Relaxed structures from a DFT study of Fe in place of Li at the 180° domain wall on (11-20) in R3c LiNbO3

They can include metastable forms and reference structures, such as a clean host or a free molecule. Learned potentials proposed many of the starting structures, and made any amorphous part.

The defect with the wall at one place (FeLi43Nb44O132, charge +2, net moment 5 μB), relaxed in r2SCAN+rVV10:
220
Lattice="9.2254 2.9541 0 -9.2254 5.9081 0 4.6119 1.4767 28.1051" pbc="T T T"
O -1.557 2.243 0.29
O 3.073 4.882 0.334
O -6.171 5.201 0.29
O -1.542 7.833 0.332
O 3.159 2.031 0.627
O -1.451 4.984 0.625
Nb -2.81 3.517 1.312
Nb 4.115 3.513 1.26
Li 0.204 3.564 1.329
Li 7.074 3.563 1.305
Nb -7.414 6.461 1.31
Li -4.413 6.517 1.322
Nb -0.509 6.472 1.268
Li 2.465 6.519 1.309
O 5.481 4.976 1.952
O 0.864 7.926 1.95
O 5.47 2.266 2.203
O 0.858 5.223 2.203
O 0.88 1.919 2.262
O -3.734 4.879 2.262
O -1.419 3.386 2.821
O -6.032 6.339 2.825
O 3.189 3.745 2.92
O -1.428 6.692 2.922
O 7.795 3.497 3.164
O 3.184 6.454 3.168
Nb -0.521 2.031 3.826
Li 2.493 2.069 3.818
Nb -5.135 4.986 3.835
Li -2.121 5.02 3.826
Nb 1.784 4.986 3.842
Li 4.767 4.985 3.839
Nb -2.832 7.945 3.847
Li 0.157 7.937 3.841
O 0.883 3.483 4.499
O -3.73 6.439 4.502
O 0.881 0.77 4.737
O -3.729 3.728 4.738
O 5.514 3.391 4.83
O 0.904 6.343 4.83
O 3.208 4.865 5.388
O -1.404 7.819 5.384
O -1.423 2.248 5.478
O -6.035 5.205 5.483
O 3.188 2.007 5.716
O -1.423 4.96 5.717
Nb -2.824 3.501 6.382
Li 0.19 3.544 6.394
Nb 4.087 3.51 6.375
Li 7.077 3.504 6.378
Nb -7.443 6.46 6.379
Li -4.421 6.499 6.391
Nb -0.521 6.463 6.372
Li 2.464 6.457 6.378
O 5.49 4.974 7.051
O 0.877 7.931 7.053
O 5.494 2.264 7.295
O 0.882 5.22 7.297
O 0.89 1.908 7.396
O -3.723 4.859 7.395
O -1.426 3.396 7.957
O 3.162 3.743 8.015
O -6.039 6.355 7.959
O -1.448 6.697 8.012
O 7.787 3.495 8.267
O 3.174 6.452 8.266
Nb -0.494 2.033 8.902
Li 2.506 2.088 8.893
Nb -5.111 4.994 8.893
Li -2.1 5.041 8.888
Li 4.762 5.037 8.908
Li 0.155 7.992 8.913
Nb 1.803 4.993 8.96
Nb -2.808 7.945 8.954
O 0.854 3.505 9.594
O -3.755 6.456 9.591
O 5.376 3.401 9.88
O 9.977 3.72 9.932
O 0.762 6.356 9.885
O 5.369 6.667 9.926
O 3.081 4.837 10.521
O -1.533 7.787 10.523
O 7.703 5.159 10.563
O 3.093 8.113 10.56
O 2.979 2.101 10.853
O -1.631 5.05 10.854
Nb -2.597 3.547 11.42
Nb -7.196 6.5 11.437
Li 1.335 3.538 11.537
Li 8.289 3.51 11.509
Nb 4.33 3.59 11.493
Li -3.277 6.494 11.535
Nb -0.287 6.546 11.499
Li 3.665 6.465 11.513
O 5.264 5.078 12.173
O 0.653 8.032 12.173
O 0.683 1.881 12.447
O -3.931 4.838 12.435
O 5.241 2.224 12.494
O 0.625 5.178 12.503
O 2.937 3.714 13.049
O -1.678 6.664 13.049
O -1.681 3.336 13.158
O -6.297 6.299 13.155
O 7.568 3.599 13.386
O 2.948 6.556 13.393
Li 3.644 2.081 13.999
Li -1.002 5.025 14.002
Nb 2.033 5.058 14.022
Li 5.941 5.092 14.031
Nb 8.928 5.106 14.01
Nb -2.579 8.014 14.024
Li 1.33 8.031 14.036
Nb 4.336 8.048 14.02
O 0.605 3.627 14.727
O -4.002 6.588 14.723
O 5.246 3.416 14.955
O 0.623 6.365 14.976
O 9.79 3.712 15.096
O 5.202 6.684 15.064
O 7.507 5.2 15.637
O 2.893 8.152 15.629
O 2.891 4.851 15.706
O -1.707 7.821 15.7
O 2.927 2.155 15.923
O -1.705 5.108 15.939
Nb 11.216 3.619 16.496
Li 1.318 3.631 16.591
Nb 4.343 3.61 16.576
Li 8.205 3.576 16.583
Nb -0.335 6.499 16.57
Li 3.565 6.544 16.599
Nb 6.591 6.527 16.561
Li -3.32 6.574 16.614
O 5.189 5.134 17.289
O 0.574 8.052 17.371
O 9.82 4.912 17.528
O 5.189 7.858 17.514
O 5.167 2.262 17.594
O 0.56 5.217 17.605
O 2.887 3.736 18.171
O -1.755 6.702 18.167
O 7.493 6.368 18.255
O 2.789 9.268 18.271
O 7.497 3.659 18.486
O 2.801 6.634 18.524
Nb 8.863 5.13 19.108
Li 3.6 2.105 19.153
Nb 6.609 2.138 19.163
Nb 1.99 4.995 19.183
Li -1.051 5.118 19.154
Li 5.876 5.072 19.182
Fe 1.345 8.043 19.174
Nb 4.347 8.032 19.161
O 0.565 3.672 19.841
O -4.056 6.606 19.837
O 0.573 6.464 20.034
O 5.179 3.409 20.06
O 9.788 3.685 20.077
O 5.174 6.689 20.149
O 7.5 5.221 20.725
O 2.786 8.183 20.678
O 2.889 4.897 20.806
O -1.728 7.852 20.796
O 2.873 2.171 21.04
O -1.718 5.122 21.037
Nb 4.33 3.595 21.737
Li 8.197 3.61 21.71
Li -3.323 6.548 21.733
Li 3.591 6.571 21.713
Nb 6.636 6.559 21.737
Li 1.295 3.598 21.753
Nb 11.216 3.67 21.806
Nb -0.34 6.557 21.8
O 5.22 5.11 22.383
O 0.596 8.066 22.384
O 9.792 4.853 22.593
O 5.196 7.82 22.614
O 5.203 2.247 22.696
O 0.598 5.211 22.68
O 2.889 3.731 23.255
O -1.719 6.687 23.255
O 7.542 6.366 23.363
O 2.942 9.331 23.366
O 7.522 3.633 23.597
O 2.91 6.598 23.601
Li 3.658 2.154 24.282
Nb 6.619 2.153 24.307
Li 5.911 5.035 24.292
Li -0.965 5.085 24.29
Nb 2.04 5.085 24.287
Nb 8.92 5.065 24.323
Li 1.315 7.967 24.311
Nb 4.35 8.005 24.3
O 0.64 3.601 24.918
O -3.966 6.552 24.936
O 5.233 3.349 25.169
O 0.614 6.295 25.168
O 9.857 3.717 25.262
O 5.247 6.659 25.27
O 7.556 5.176 25.826
O 2.937 8.134 25.825
O 2.982 4.842 25.889
O -1.635 7.795 25.887
O 12.183 5.081 26.145
O 7.57 8.031 26.149
Li 1.361 3.519 26.805
Li 8.25 3.534 26.795
Li -3.243 6.476 26.81
Li 3.625 6.495 26.787
Nb 6.627 6.558 26.84
Nb 2.025 9.502 26.819
Nb 4.322 3.556 26.894
Nb -0.28 6.51 26.872
O 5.289 5.054 27.472
O 0.67 8.014 27.465
O 5.389 2.208 27.763
O 10 4.837 27.799
O 0.777 5.164 27.763
O 5.388 7.788 27.795

The defect with the wall at one place (FeLi43Nb44O132, charge +2, net moment 5 μB), relaxed in r2SCAN+rVV10:
220
Lattice="9.2254 2.9541 0 -9.2254 5.9081 0 4.6119 1.4767 28.1051" pbc="T T T"
O -1.583 2.282 0.305
O 3.021 4.913 0.347
O -6.195 5.239 0.306
O -1.594 7.867 0.343
O 3.129 2.067 0.637
O -1.481 5.016 0.637
Nb 4.097 3.567 1.205
Nb -0.532 6.525 1.22
Nb -2.832 3.526 1.276
Li 0.16 3.58 1.32
Li 7.06 3.607 1.296
Nb -7.441 6.479 1.282
Li -4.449 6.531 1.319
Li 2.433 6.561 1.292
O 5.459 4.993 1.957
O 0.845 7.948 1.958
O 5.43 2.279 2.218
O 0.816 5.237 2.23
O 0.873 1.94 2.286
O -3.742 4.893 2.279
O -1.439 3.404 2.833
O -6.049 6.362 2.832
O 3.18 3.781 2.942
O -1.43 6.726 2.939
O 7.776 3.515 3.176
O 3.155 6.473 3.17
Nb -0.534 2.059 3.806
Li 2.498 2.09 3.786
Nb -5.148 5.011 3.807
Li -2.146 5.037 3.781
Nb 1.797 4.965 3.794
Li 4.784 4.979 3.815
Nb -2.837 7.932 3.804
Li 0.171 7.947 3.819
O 0.893 3.49 4.51
O -3.724 6.439 4.507
O -3.748 3.702 4.739
O 0.876 0.753 4.76
O 5.523 3.388 4.848
O 0.934 6.359 4.879
O 3.217 4.871 5.42
O -1.395 7.828 5.412
O -1.391 2.265 5.49
O -6.019 5.206 5.483
O 3.204 2.009 5.723
O -1.428 4.963 5.705
Nb 4.133 3.544 6.345
Nb -0.492 6.452 6.279
Nb 1.833 0.617 6.353
Nb -2.844 3.506 6.36
Li 0.182 3.485 6.373
Li 7.156 3.528 6.381
Li -4.407 6.45 6.397
Li 2.519 6.497 6.367
O 5.537 4.936 7.074
O 0.926 7.926 7.154
O 5.536 2.214 7.297
O 0.905 5.159 7.311
O 0.94 1.901 7.388
O -3.667 4.855 7.377
O -1.387 3.382 7.954
O 3.232 3.703 8.038
O -5.97 6.322 7.951
O -1.29 6.71 8.054
O 7.925 3.436 8.308
O 3.228 6.412 8.268
Li 2.55 1.997 8.938
Nb 1.861 4.941 8.891
Nb -5.11 4.978 8.946
Li -2.098 5.014 8.938
Nb -2.848 7.946 8.943
Nb -0.491 2.122 8.966
Li 4.848 4.997 8.964
Fe 0.155 7.936 8.959
O 0.933 3.445 9.625
O -3.669 6.418 9.619
O 10.153 3.608 9.817
O 5.546 6.662 9.844
O 5.551 3.381 9.933
O 0.936 6.386 9.86
O 3.224 4.85 10.508
O -1.288 7.794 10.462
O 7.835 5.175 10.589
O 3.227 8.127 10.579
O 3.219 1.995 10.821
O -1.373 4.945 10.824
Li 0.203 3.519 11.536
Nb 4.088 3.512 11.521
Li 7.13 3.498 11.497
Li -4.403 6.479 11.515
Li 2.525 6.459 11.494
Nb 6.394 6.477 11.521
Nb -0.492 6.401 11.591
Nb 1.84 9.423 11.583
O 5.505 4.96 12.167
O 0.903 7.913 12.168
O 5.53 2.251 12.398
O 0.932 5.219 12.377
O 0.901 1.906 12.463
O -3.705 4.87 12.48
O -1.389 3.386 13.038
O -6.007 6.339 13.04
O 3.182 3.706 13.146
O -1.444 6.648 13.151
O 7.815 3.472 13.384
O 3.202 6.438 13.381
Li 2.464 2.032 14.072
Nb 6.373 2.066 14.084
Li -2.16 4.962 14.067
Nb 1.804 5.006 14.108
Li 4.813 5.037 14.075
Nb 8.684 4.985 14.07
Nb 4.105 7.917 14.09
Li 0.183 8.013 14.094
O 0.858 3.516 14.701
O -3.761 6.473 14.72
O 10.109 3.776 14.95
O 0.865 6.353 15.046
O 5.491 6.721 14.952
O 5.475 3.412 15.054
O 3.167 4.895 15.611
O -1.439 7.845 15.609
O 7.741 5.228 15.672
O 3.132 8.185 15.67
O 3.153 2.041 15.933
O -1.46 4.989 15.927
Nb 4.097 3.513 16.623
Li 0.136 3.598 16.59
Li 7.1 3.576 16.57
Li -4.484 6.549 16.594
Nb -0.528 6.476 16.602
Li 2.47 6.537 16.579
Nb 11.003 3.56 16.655
Nb 6.401 6.513 16.676
O 0.826 7.966 17.248
O 5.433 5.017 17.257
O 9.946 4.907 17.546
O 5.335 7.862 17.545
O 5.334 2.283 17.58
O 0.724 5.235 17.582
O 3.038 3.713 18.223
O 7.668 6.351 18.177
O -1.573 6.669 18.22
O 3.057 9.301 18.177
O 7.562 3.611 18.514
O 2.951 6.564 18.515
Nb 1.996 5.08 19.149
Li 3.645 2.073 19.198
Nb 6.62 2.122 19.157
Li -0.963 5.031 19.193
Li 5.908 5.031 19.218
Nb 8.922 5.077 19.201
Li 1.299 7.986 19.212
Nb 4.3 8.041 19.197
O 0.63 3.619 19.841
O -3.978 6.576 19.839
O 5.254 3.373 20.091
O 0.641 6.33 20.092
O 9.846 3.716 20.15
O 5.232 6.675 20.15
O 7.531 5.209 20.71
O 2.918 8.164 20.713
O 2.923 4.85 20.809
O -1.686 7.81 20.811
O 2.927 2.142 21.057
O -1.684 5.098 21.053
Li 1.344 3.609 21.728
Nb 4.327 3.609 21.73
Li 8.233 3.575 21.715
Nb 11.247 3.609 21.724
Li 3.619 6.526 21.706
Li -3.272 6.565 21.729
Nb -0.282 6.558 21.736
Nb 6.633 6.564 21.714
O 5.229 5.112 22.388
O 0.617 8.064 22.39
O 9.841 4.867 22.627
O 5.231 7.825 22.626
O 5.208 2.252 22.719
O 0.598 5.204 22.719
O 2.903 3.73 23.276
O -1.71 6.684 23.274
O 7.534 6.346 23.366
O 2.922 9.299 23.372
O 7.535 3.635 23.605
O 2.924 6.588 23.605
Li 3.648 2.136 24.266
Nb 6.632 2.132 24.26
Li -0.968 5.089 24.267
Nb 2.025 5.085 24.264
Li 5.922 5.051 24.283
Nb 8.936 5.093 24.271
Li 1.306 8.004 24.281
Nb 4.329 8.042 24.268
O 0.621 3.622 24.94
O -3.992 6.573 24.94
O 5.229 3.376 25.186
O 0.617 6.331 25.184
O 9.834 3.735 25.283
O 5.221 6.688 25.284
O 7.536 5.199 25.845
O 2.925 8.149 25.847
O 2.948 4.852 25.903
O -1.666 7.806 25.9
O 12.161 5.097 26.155
O 7.548 8.054 26.156
Li 1.348 3.556 26.796
Nb 4.308 3.6 26.847
Li 8.21 3.554 26.775
Nb 11.221 3.6 26.783
Li -3.271 6.508 26.8
Li 3.605 6.506 26.78
Nb -0.308 6.558 26.842
Nb 6.606 6.561 26.793
O 5.256 5.089 27.482
O 0.641 8.046 27.48
O 5.347 2.238 27.774
O 9.967 4.881 27.814
O 0.733 5.193 27.77
O 5.358 7.828 27.821

The defect with the wall at one place (FeLi43Nb44O132, charge +2, net moment 5 μB), relaxed in r2SCAN+rVV10:
220
Lattice="9.2254 2.9541 0 -9.2254 5.9081 0 4.6119 1.4767 28.1051" pbc="T T T"
O -1.588 2.278 0.304
O 3.027 4.908 0.342
O -6.199 5.232 0.303
O -1.585 7.862 0.342
O 3.123 2.057 0.631
O -1.491 5.012 0.631
Nb 4.083 3.552 1.227
Nb -0.529 6.505 1.227
Nb -2.831 3.514 1.281
Li 0.169 3.576 1.313
Li 7.043 3.593 1.293
Nb -7.447 6.472 1.283
Li -4.444 6.531 1.312
Li 2.429 6.548 1.29
O 5.451 4.992 1.958
O 0.839 7.947 1.958
O 5.427 2.277 2.212
O 0.814 5.232 2.212
O 0.852 1.937 2.275
O -3.762 4.891 2.274
O -1.45 3.411 2.834
O -6.063 6.366 2.833
O 3.167 3.773 2.928
O -1.445 6.728 2.929
O 7.76 3.523 3.17
O 3.146 6.478 3.167
Nb -0.542 2.058 3.798
Li 2.474 2.096 3.801
Nb -5.152 5.012 3.791
Nb 1.766 4.984 3.814
Li 4.747 4.981 3.822
Li -2.138 5.051 3.797
Nb -2.848 7.938 3.813
Li 0.132 7.936 3.822
O 0.871 3.49 4.505
O -3.743 6.444 4.505
O 0.85 0.768 4.746
O -3.762 3.722 4.739
O 5.503 3.394 4.842
O 0.89 6.348 4.845
O 3.193 4.881 5.395
O -1.421 7.832 5.4
O -1.424 2.272 5.488
O -6.039 5.223 5.487
O 3.167 2.021 5.723
O -1.443 4.973 5.72
Nb -2.837 3.5 6.343
Nb 4.088 3.528 6.339
Nb -7.444 6.441 6.345
Nb -0.523 6.48 6.34
Li 0.189 3.543 6.372
Li 7.07 3.525 6.359
Li -4.429 6.497 6.372
Li 2.461 6.472 6.365
O 5.493 4.976 7.05
O 0.878 7.927 7.06
O 5.482 2.257 7.309
O 0.869 5.211 7.313
O 0.893 1.899 7.412
O -3.727 4.86 7.4
O -1.433 3.408 7.971
O 3.179 3.764 8.018
O -6.042 6.364 7.97
O -1.439 6.703 8.021
O 7.782 3.505 8.268
O 3.167 6.459 8.279
Li 2.531 2.114 8.841
Nb -0.495 2.056 8.857
Nb -5.108 5.01 8.87
Li -2.112 5.045 8.87
Nb 1.813 4.979 8.939
Li 4.766 5.026 8.883
Nb -2.791 7.923 8.926
Li 0.15 7.963 8.911
O 0.867 3.489 9.596
O -3.746 6.451 9.601
O 5.399 3.405 9.886
O 0.778 6.35 9.91
O 5.377 6.654 9.921
O 9.955 3.673 9.956
O 3.082 4.823 10.543
O -1.511 7.79 10.527
O 7.714 5.162 10.562
O 3.101 8.115 10.564
O 2.992 2.096 10.837
O -1.634 5.049 10.855
Nb -2.625 3.505 11.396
Nb -7.209 6.517 11.367
Li 8.277 3.506 11.5
Li 1.347 3.556 11.524
Nb 4.356 3.589 11.47
Li -3.307 6.496 11.549
Nb -0.34 6.478 11.467
Li 3.6 6.47 11.529
O 5.277 5.082 12.193
O 0.651 8.011 12.263
O 0.682 1.892 12.438
O -3.946 4.835 12.426
O 5.213 2.213 12.492
O 0.615 5.179 12.509
O -1.701 6.678 13.043
O -1.669 3.358 13.148
O 2.941 3.709 13.052
O -6.372 6.255 13.18
O 7.556 3.613 13.375
O 2.865 6.592 13.422
Li 3.624 2.057 14.032
Nb 6.632 2.124 14.039
Li -1.023 5.074 14.028
Nb 8.892 5.133 13.985
Nb 4.389 8.011 14.046
Nb 2.019 4.978 14.054
Li 5.934 5.068 14.076
Fe 1.39 8.042 14.071
O 0.611 3.643 14.742
O -4.015 6.577 14.732
O 0.62 6.446 14.931
O 5.226 3.393 14.952
O 9.819 3.655 14.982
O 5.198 6.659 15.056
O 7.535 5.193 15.62
O 2.824 8.156 15.587
O 2.905 4.865 15.701
O -1.713 7.817 15.685
O 2.906 2.152 15.929
O -1.686 5.098 15.924
Li 1.32 3.598 16.634
Nb 4.348 3.59 16.614
Li 8.218 3.585 16.594
Li -3.302 6.545 16.617
Li 3.61 6.547 16.6
Nb 6.659 6.538 16.612
Nb 11.236 3.652 16.678
Nb -0.314 6.547 16.668
O 5.229 5.102 17.273
O 0.598 8.058 17.276
O 9.815 4.854 17.484
O 5.22 7.82 17.505
O 5.212 2.244 17.592
O 0.608 5.205 17.576
O 2.905 3.723 18.161
O -1.705 6.678 18.158
O 7.534 6.353 18.255
O 2.933 9.315 18.258
O 7.521 3.629 18.496
O 2.911 6.594 18.499
Li 3.651 2.125 19.179
Nb 6.633 2.127 19.183
Li -0.981 5.059 19.182
Nb 2.046 5.067 19.17
Li 5.932 5.051 19.168
Nb 8.94 5.055 19.193
Li 1.332 7.987 19.187
Nb 4.363 7.996 19.173
O 0.618 3.618 19.808
O -3.991 6.571 19.825
O 5.218 3.378 20.064
O 9.843 3.719 20.141
O 0.599 6.326 20.059
O 5.232 6.661 20.152
O 7.541 5.196 20.724
O 2.922 8.154 20.723
O 2.93 4.874 20.805
O -1.686 7.825 20.802
O 2.913 2.151 21.054
O -1.7 5.098 21.058
Li 1.34 3.568 21.727
Nb 4.34 3.578 21.739
Li 8.262 3.576 21.733
Li -3.276 6.521 21.729
Nb -0.266 6.531 21.727
Li 3.641 6.537 21.726
Nb 6.652 6.539 21.733
Nb 2.048 9.489 21.722
O 5.237 5.094 22.382
O 0.621 8.052 22.374
O 9.835 4.851 22.627
O 5.225 7.801 22.629
O 5.223 2.232 22.701
O 0.611 5.186 22.699
O 2.914 3.728 23.266
O -1.699 6.681 23.266
O 7.544 6.346 23.376
O 2.932 9.301 23.373
O 7.532 3.63 23.608
O 2.919 6.584 23.607
Li 3.647 2.126 24.277
Li 5.929 5.034 24.291
Li -0.963 5.082 24.276
Nb 2.029 5.076 24.27
Nb 8.951 5.071 24.276
Nb -2.579 8.025 24.268
Li 1.312 7.991 24.285
Nb 4.333 8.027 24.28
O 0.632 3.611 24.935
O -3.981 6.565 24.935
O 5.226 3.361 25.178
O 0.614 6.314 25.178
O 9.839 3.718 25.282
O 5.225 6.674 25.283
O 7.54 5.191 25.845
O 2.929 8.145 25.844
O 2.955 4.848 25.899
O -1.657 7.802 25.9
O 12.16 5.094 26.155
O 7.547 8.047 26.154
Li 1.342 3.538 26.802
Nb 4.311 3.587 26.845
Li 8.224 3.55 26.783
Nb 11.225 3.597 26.801
Li -3.271 6.492 26.804
Nb -0.303 6.54 26.848
Li 3.613 6.504 26.784
Nb 6.613 6.55 26.799
O 5.258 5.077 27.479
O 0.646 8.03 27.478
O 5.345 2.226 27.768
O 9.968 4.862 27.812
O 0.733 5.18 27.768
O 5.355 7.817 27.814

The defect with the wall at one place (FeLi43Nb44O132, charge +2, net moment 5 μB), relaxed in r2SCAN+rVV10:
220
Lattice="9.2254 2.9541 0 -9.2254 5.9081 0 4.6119 1.4767 28.1051" pbc="T T T"
O -1.58 2.271 0.297
O 3.031 4.907 0.345
O -6.19 5.225 0.295
O -1.582 7.861 0.344
O 3.126 2.055 0.629
O -1.488 5.009 0.629
Nb 4.086 3.55 1.227
Nb -0.532 6.504 1.233
Nb 1.777 0.571 1.293
Nb -2.832 3.519 1.291
Li 0.159 3.571 1.315
Li 7.049 3.594 1.294
Li -4.452 6.526 1.314
Li 2.43 6.55 1.29
O 5.455 4.986 1.955
O 0.844 7.94 1.953
O 5.421 2.274 2.213
O 0.809 5.228 2.215
O 0.851 1.933 2.265
O -3.763 4.887 2.265
O -1.448 3.408 2.825
O -6.06 6.363 2.825
O 3.166 3.775 2.933
O -1.445 6.728 2.933
O 7.753 3.516 3.172
O 3.137 6.473 3.169
Nb -0.556 2.054 3.815
Li 2.473 2.091 3.804
Nb -5.163 5.007 3.805
Li -2.143 5.046 3.8
Nb 1.761 4.98 3.811
Li 4.752 4.981 3.821
Nb -2.861 7.942 3.817
Li 0.134 7.939 3.814
O 0.865 3.488 4.501
O -3.748 6.442 4.502
O 0.845 0.767 4.733
O -3.769 3.72 4.726
O 5.486 3.387 4.851
O 0.875 6.341 4.854
O 3.174 4.889 5.412
O -1.438 7.841 5.414
O -1.438 2.275 5.476
O -6.053 5.229 5.476
O 3.159 2.028 5.726
O -1.45 4.98 5.724
Nb -0.534 6.493 6.334
Nb 1.753 0.562 6.356
Nb -2.876 3.535 6.362
Li 0.146 3.539 6.367
Nb 4.062 3.544 6.355
Li 7.051 3.558 6.354
Li -4.475 6.485 6.373
Li 2.454 6.498 6.37
O 5.488 4.971 7.051
O 0.876 7.926 7.059
O 5.471 2.243 7.316
O 0.856 5.199 7.329
O 0.873 1.919 7.385
O -3.748 4.872 7.378
O -1.438 3.408 7.946
O -6.05 6.363 7.949
O -1.422 6.691 8.047
O 3.19 3.744 8.051
O 7.77 3.505 8.269
O 3.16 6.45 8.286
Nb -0.543 2.06 8.871
Li 2.474 2.075 8.886
Nb -5.184 5.019 8.918
Li -2.161 5.01 8.9
Nb 1.775 4.975 8.937
Li 4.765 5.004 8.905
Nb -2.807 7.898 8.897
Li 0.182 7.938 8.945
O 0.873 3.474 9.614
O -3.742 6.434 9.602
O 5.463 6.675 9.845
O 10.062 3.7 9.856
O 5.504 3.375 9.959
O 0.895 6.336 9.992
O 3.185 4.86 10.534
O -1.418 7.827 10.514
O 7.766 5.23 10.568
O 3.147 8.186 10.581
O 3.146 2.01 10.847
O -1.47 4.974 10.821
Nb 4.2 3.531 11.43
Li 7.214 3.545 11.426
Li -4.409 6.511 11.441
Li 2.507 6.514 11.437
Nb 6.416 6.452 11.435
Nb 1.802 0.673 11.451
Li 0.161 3.571 11.466
Nb -0.508 6.458 11.466
O 5.452 4.994 12.17
O 0.826 7.972 12.231
O 0.741 1.932 12.446
O -3.853 4.877 12.425
O 5.315 2.226 12.497
O 0.712 5.205 12.513
O -1.521 3.373 13.081
O 3.087 3.69 13.11
O -1.563 6.663 13.105
O -6.254 6.253 13.155
O 7.573 3.596 13.392
O 2.9 6.57 13.442
Nb 2.027 4.933 14.014
Nb -2.601 8.01 14.031
Li 3.666 2.026 14.069
Li 5.877 4.998 14.111
Li -0.938 5.061 14.062
Nb 8.841 5.122 14.064
Fe 1.438 8.001 14.082
Nb 4.398 7.994 14.051
O -3.976 6.543 14.743
O 0.644 3.619 14.752
O 5.263 3.357 14.985
O 9.866 3.629 14.954
O 0.656 6.428 14.955
O 5.229 6.627 15.033
O 7.551 5.189 15.604
O 2.866 8.149 15.583
O 2.916 4.846 15.703
O -1.702 7.796 15.7
O 2.929 2.136 15.929
O -1.66 5.079 15.922
Li 1.342 3.617 16.64
Nb 4.342 3.599 16.626
Li 8.199 3.56 16.618
Li 3.579 6.524 16.594
Li -3.29 6.573 16.631
Nb 6.642 6.572 16.637
Nb 11.245 3.652 16.677
Nb -0.303 6.557 16.667
O 5.245 5.099 17.277
O 0.616 8.061 17.28
O 9.826 4.849 17.476
O 5.237 7.814 17.495
O 5.208 2.247 17.609
O 0.607 5.206 17.589
O 2.906 3.719 18.167
O 7.549 6.349 18.245
O -1.702 6.675 18.164
O 2.949 9.309 18.251
O 7.528 3.629 18.499
O 2.92 6.59 18.495
Li 3.662 2.125 19.179
Li 5.943 5.034 19.178
Nb 8.953 5.045 19.197
Li -0.961 5.065 19.183
Nb 2.046 5.068 19.176
Nb -2.588 8.031 19.186
Li 1.339 7.98 19.191
Nb 4.362 7.99 19.187
O 0.626 3.61 19.811
O -3.983 6.559 19.826
O 5.223 3.373 20.07
O 9.856 3.71 20.134
O 0.606 6.323 20.062
O 5.243 6.655 20.143
O 7.551 5.196 20.718
O 2.935 8.152 20.717
O 2.936 4.875 20.805
O -1.68 7.824 20.803
O 2.918 2.146 21.052
O -1.694 5.095 21.054
Li 1.347 3.565 21.736
Nb 4.344 3.575 21.748
Li 8.263 3.573 21.738
Li -3.266 6.518 21.738
Nb -0.263 6.527 21.736
Li 3.645 6.533 21.734
Nb 6.663 6.537 21.738
Nb 2.054 9.489 21.731
O 5.248 5.092 22.381
O 0.633 8.048 22.373
O 9.842 4.841 22.626
O 5.232 7.794 22.626
O 5.226 2.227 22.701
O 0.615 5.182 22.699
O 2.917 3.727 23.263
O -1.695 6.68 23.263
O 7.558 6.346 23.373
O 2.945 9.3 23.371
O 7.537 3.628 23.607
O 2.924 6.584 23.606
Li 3.656 2.131 24.282
Li 5.932 5.024 24.297
Li -0.954 5.087 24.281
Nb 2.034 5.078 24.279
Nb 8.957 5.065 24.282
Nb -2.575 8.027 24.276
Li 1.314 7.979 24.29
Nb 4.343 8.02 24.283
O 0.644 3.601 24.936
O -3.969 6.555 24.936
O 5.231 3.35 25.177
O 0.619 6.304 25.176
O 9.846 3.711 25.281
O 5.233 6.665 25.28
O 7.549 5.188 25.843
O 2.938 8.141 25.843
O 2.968 4.845 25.897
O -1.644 7.799 25.896
O 12.164 5.088 26.154
O 7.552 8.042 26.153
Li 1.353 3.531 26.808
Li 8.231 3.546 26.785
Li -3.262 6.485 26.81
Li 3.621 6.5 26.788
Nb 6.617 6.548 26.803
Nb 2.006 9.5 26.802
Nb 4.316 3.578 26.857
Nb -0.299 6.532 26.862
O 5.267 5.069 27.478
O 0.655 8.024 27.478
O 5.355 2.216 27.764
O 9.97 4.856 27.813
O 0.743 5.17 27.764
O 5.358 7.808 27.813
